Relaxed structures from a DFT study of the aqueous cleavage of the Zr-O bond of ZrF3-OZr(OH)3 (a cluster model of ZrO2) by water; 3 further explicit waters, hydrolysis

They can include metastable forms and fragments. Learned potentials proposed many of the starting structures.

The reactants' complex (3 F, 11 H, 8 O and 2 Zr atoms, singlet), relaxed in B3LYP-D4 in a continuum of water:
24
pbc="F F F"
O -3.528 0.091 0.171
Zr -1.582 0.18 0.345
O -1.278 -1.846 0.485
O -1.548 1.344 2.017
O 0.629 0.257 0.523
Zr 2.264 -0.484 -0.566
F 3.244 1.23 -0.621
F 3.303 -1.161 0.972
F 3.244 -1.471 -1.988
O -1.237 1.049 -1.482
O 1.035 0.207 -2.316
O 0.985 1.929 2.652
O 1.022 -2.354 -0.518
H -4.486 0.054 0.093
H -2.01 -2.465 0.347
H -2.363 1.673 2.423
H 0.102 0.558 -2.094
H -1.961 1.176 -2.112
H 1.218 2.831 2.383
H 0.913 0.86 1.259
H -0.004 1.88 2.575
H 0.976 -0.317 -3.129
H 0.988 -2.957 -1.277
H 0.076 -2.262 -0.143

The products' complex (3 F, 11 H, 8 O and 2 Zr atoms, singlet), relaxed in B3LYP-D4 in a continuum of water:
24
pbc="F F F"
O -0.493 -1.662 -0.958
Zr 0.591 -1.807 1.037
O 0.273 -3.767 0.747
O 2.01 -0.763 -0.002
O -0.992 -0.669 1.677
Zr -0.572 2.371 -1.305
F 0.421 3.291 -2.754
F -0.328 3.953 -0.091
F -2.369 2.885 -1.966
O 1.506 -1.876 2.762
O -1.767 1.301 0.246
O 1.191 1.698 -0.12
O -0.319 0.557 -2.251
H -0.456 -0.788 -1.482
H 0.423 -4.411 1.454
H 2.281 -1.045 -0.889
H -1.457 0.516 0.829
H 1.889 -1.895 3.645
H 1.543 0.745 -0.087
H -1.074 -0.472 2.622
H 1.49 2.159 0.678
H -2.735 1.27 0.2
H 0.336 0.421 -2.951
H -1.393 -2.013 -1.04
